Relaxed structures: Fm-3m Pb(110) on Ia-3 Tm2O3(110)

4 cells of Pb(110) on 1 of Tm2O3(110), with [1-11] along [1-1-1]; the film is strained by +4.4% and +4.4% in the plane and −4.5% along its normal. The learned potential PET-MAD placed the film on the substrate, for up to three pairs of terminations. DFT then relaxed up to 6 Å on each side of the interface, with the rest of the substrate held and the rest of the film rigid, and the same atoms of each slab alone.

The interface (O60Pb28Tm40), relaxed in r2SCAN+rVV10:
128
Lattice="8.9741 0 0 -2.9914 8.4608 0 0 0 43.2" pbc="T T F"
O 0.817 4.177 7.048
O 3.781 2.333 7.101
Tm 4.268 0.216 7.212
O 6.545 5.836 7.247
O 2.389 6.799 7.27
Tm 1.495 2.155 7.397
Tm 4.523 6.399 7.456
O 8.277 1.856 7.614
Tm -1.257 4.062 7.607
O 2.242 0.004 7.668
Tm 1.675 5.228 8.783
O 5.128 0.747 9.097
O 3.954 5.115 9.065
Tm -1.66 7.125 9.13
O 5.145 7.646 9.059
Tm 4.297 2.916 9.185
O 1.999 2.999 9.348
O -0.471 5.265 9.336
O 6.458 3.315 9.354
Tm 7.327 1.216 9.467
O 1.982 6.26 10.847
O -0.73 8.374 10.778
Tm 4.284 6.454 10.887
O -0.456 2.254 11.052
Tm -1.48 4.241 11.116
Tm 1.493 8.455 11.128
O 6.456 6.208 11.187
Tm 1.702 2.003 11.346
O 3.986 2.202 11.332
O 6.715 0.06 11.447
Tm -1.298 7.263 12.78
O 6.439 3.17 12.857
O -0.457 5.144 12.942
O 3.972 5.47 12.866
Tm 7.676 1.337 13.022
Tm 1.694 5.568 13.022
O 2.01 3.399 13.102
O 0.842 0.782 13.187
O 0.842 7.684 13.178
Tm 4.289 3.313 13.264
O 3.833 8.456 14.533
Tm 7.281 4.37 14.612
O -2.28 6.58 14.618
O 3.703 1.794 14.769
Tm 1.496 2.115 14.854
O -0.712 2.437 14.939
Tm 4.487 6.346 14.854
O 2.28 6.111 15.09
Tm 1.693 8.321 15.096
O 5.141 4.235 15.175
Tm 7.676 0.918 16.443
O 2.149 3.448 16.521
O -0.842 5.008 16.529
O 0.981 0.831 16.606
Tm 4.289 2.893 16.686
Tm -1.694 7.123 16.686
O 5.002 7.221 16.842
O 0.457 7.547 16.765
O 5.526 1.061 16.851
Tm 1.298 5.428 16.928
O 5.271 4.143 18.197
O 7.993 2.071 18.281
Tm 1.298 2.255 18.275
O 2.535 6.487 18.433
Tm 4.487 0 18.517
Tm -1.496 4.23 18.517
O 3.448 1.974 18.602
O 0.712 4.318 18.839
Tm 4.685 6.206 18.76
O -2.01 6.39 18.754
Tm 4.695 3.038 20.1
O 0.987 1.221 20.184
O 0.455 7.39 20.18
O 5.533 0.907 20.253
Tm 7.678 1.333 20.34
Tm 1.711 5.563 20.346
O 5.007 7.627 20.423
O 6.837 3.458 20.503
O 3.843 5.016 20.507
Tm -1.702 7.537 20.574
Tm 4.31 0.117 21.924
O 3.707 2.325 21.913
O 0.89 4.215 21.89
O 6.705 6.048 22.114
Tm 1.513 2.102 22.169
Tm 4.469 6.359 22.23
O 2.266 6.64 22.266
O 8.287 1.879 22.405
Tm -1.288 4.101 22.433
O -0.829 8.451 22.539
O 5.259 0.826 23.717
Tm 1.695 5.087 23.75
O 3.932 4.99 23.825
O 5.216 7.705 23.803
Tm 4.324 2.868 23.937
Tm -1.686 7.129 23.932
O 6.48 3.263 23.992
Tm 7.26 1.151 24.141
O 2.066 2.95 24.104
O -0.44 5.368 24.107
Pb 1.285 8.113 25.983
Pb -1.359 4.107 26.094
Pb 4.467 5.987 26.076
Pb 1.468 1.916 26.181
Pb 4.536 2.676 27.374
Pb 7.403 0.641 27.489
Pb 1.574 5.025 27.582
Pb -1.543 7.107 27.611
Pb 3.688 0.311 29.314
Pb 0.345 2.563 29.451
Pb 6.418 4.619 29.478
Pb 3.576 6.713 29.523
Pb 6.257 1.573 31.19
Pb 3.265 3.688 31.19
Pb 0.274 5.803 31.19
Pb -2.717 7.918 31.19
Pb 3.268 0.517 32.837
Pb 0.277 2.632 32.837
Pb 6.26 4.747 32.837
Pb 3.268 6.862 32.837
Pb 6.244 1.576 34.654
Pb 3.253 3.691 34.654
Pb 0.262 5.807 34.654
Pb -2.73 7.922 34.654
Pb 3.262 0.516 36.032
Pb 0.27 2.631 36.032
Pb 6.253 4.747 36.032
Pb 3.262 6.862 36.032

The strained slab of Fm-3m Pb(110) alone (Pb28), relaxed in r2SCAN+rVV10:
28
Lattice="8.9741 0 0 -2.9914 8.4608 0 0 0 23.04" pbc="T T F"
Pb 0.801 2.218 6.583
Pb 7.124 4.09 6.58
Pb 3.791 6.447 6.58
Pb 1.142 8.321 6.577
Pb 3.96 3.159 7.655
Pb -2.021 7.387 7.659
Pb 6.949 1.039 8.059
Pb 0.967 5.272 8.059
Pb 3.828 0.081 9.76
Pb 1.138 1.974 9.757
Pb 6.818 4.311 9.761
Pb 4.127 6.202 9.756
Pb 6.957 1.034 11.549
Pb 3.965 3.15 11.549
Pb 0.974 5.265 11.549
Pb -2.018 7.38 11.549
Pb 0.977 2.094 13.196
Pb 6.96 4.209 13.196
Pb 3.968 6.324 13.196
Pb 0.977 8.44 13.196
Pb 6.944 1.038 15.013
Pb 3.953 3.153 15.013
Pb 0.962 5.269 15.013
Pb -2.03 7.384 15.013
Pb 0.97 2.093 16.39
Pb 6.953 4.208 16.39
Pb 3.962 6.324 16.39
Pb 0.97 8.439 16.39

The interface (O60Pb28Tm40), relaxed in r2SCAN+rVV10:
128
Lattice="8.9741 0 0 -2.9914 8.4608 0 0 0 43.2" pbc="T T F"
O 5.024 0.738 7.119
Tm 1.668 5.014 7.12
O 3.837 5.029 7.148
O 5.285 7.803 7.09
Tm 4.261 2.841 7.326
O -0.47 5.385 7.296
O 1.955 2.964 7.431
Tm -1.702 7.145 7.371
Tm 7.169 1.152 7.543
O 6.354 3.212 7.507
Tm 4.294 6.427 8.751
O -0.754 8.384 8.801
O 1.958 6.209 8.899
Tm -1.48 4.199 9.034
O -0.494 2.21 9.067
Tm 1.469 8.436 9.104
O 6.466 6.216 9.166
O 6.672 0.063 9.425
Tm 1.652 2.002 9.402
O 3.959 2.175 9.395
O 4.008 5.509 10.843
Tm -1.324 7.247 10.809
O 6.459 3.179 10.867
O -0.474 5.143 10.944
Tm 7.643 1.317 11.025
O 2.008 3.395 11.134
Tm 1.699 5.575 11.051
O 0.826 0.785 11.209
O 0.832 7.704 11.186
Tm 4.305 3.314 11.274
O 3.833 8.456 12.62
Tm 7.281 4.37 12.699
O -2.28 6.58 12.705
O 3.703 1.794 12.856
Tm 1.496 2.115 12.941
Tm 4.487 6.346 12.941
O -0.712 2.437 13.026
O 2.28 6.111 13.177
Tm 1.693 8.321 13.184
O 5.141 4.235 13.262
Tm 7.676 0.918 14.531
O 2.149 3.448 14.608
O -0.842 5.008 14.617
O 0.981 0.831 14.693
Tm 4.289 2.893 14.773
Tm -1.694 7.123 14.773
O 5.526 1.061 14.938
O 5.002 7.221 14.929
O 0.457 7.547 14.853
Tm 1.298 5.428 15.015
O 5.271 4.143 16.284
O 7.993 2.071 16.369
Tm 1.298 2.255 16.363
O 2.535 6.487 16.52
Tm 4.487 0 16.605
Tm -1.496 4.23 16.605
O 3.448 1.974 16.69
Tm 4.685 6.206 16.847
O -2.01 6.39 16.841
O 0.712 4.318 16.926
Tm 4.685 3.033 18.194
O 0.981 1.24 18.28
O 0.456 7.4 18.272
O 5.526 0.913 18.357
Tm 7.676 1.337 18.437
Tm 1.694 5.568 18.437
O 5.002 7.63 18.517
O 6.825 3.453 18.593
O 3.833 5.012 18.601
Tm -1.693 7.543 18.679
O 0.825 4.24 19.948
Tm 4.276 0.149 20.023
O 3.691 2.358 20.02
O 6.691 6.036 20.204
Tm 1.488 2.115 20.257
Tm 4.485 6.357 20.262
O 2.28 6.681 20.332
O 8.253 1.891 20.498
Tm -1.297 4.1 20.496
O 2.137 0.004 20.589
O 5.111 0.823 21.943
Tm 1.699 5.182 21.852
O 3.952 5.096 22.011
O 5.114 7.679 21.968
Tm 4.286 2.944 22.084
O 2.01 3.01 22.227
O 6.457 3.347 22.217
Tm -1.711 7.136 22.161
O -0.463 5.288 22.285
Tm 7.283 1.225 22.37
O 2.221 0.029 23.576
O 2.024 6.459 23.552
Tm 4.257 6.561 23.657
O -0.436 2.296 23.784
Tm 4.443 0.058 23.868
Tm -1.442 4.247 23.853
O 6.354 6.054 23.936
Tm 1.678 2.005 24.069
O 3.907 2.225 24.092
O 6.631 0.128 24.178
Pb 1.421 5.31 25.76
Pb -1.755 7.242 26.074
Pb 7.302 1.131 26.165
Pb 4.32 3.117 26.283
Pb 4.161 6.362 27.309
Pb 1.279 8.329 27.37
Pb 1.285 2.24 27.521
Pb 7.449 4.297 27.482
Pb 2.424 4.618 29.333
Pb -0.589 6.766 29.44
Pb 8.481 0.264 29.454
Pb 5.538 2.488 29.476
Pb 2.567 1.248 31.143
Pb -0.424 3.364 31.143
Pb 5.558 5.479 31.143
Pb 2.567 7.594 31.143
Pb 8.553 0.193 32.791
Pb 5.562 2.308 32.791
Pb 2.57 4.423 32.791
Pb -0.421 6.538 32.791
Pb 2.555 1.252 34.607
Pb -0.437 3.367 34.607
Pb 5.546 5.483 34.607
Pb 2.555 7.598 34.607
Pb 8.546 0.192 35.985
Pb 5.555 2.307 35.985
Pb 2.563 4.423 35.985
Pb -0.428 6.538 35.985
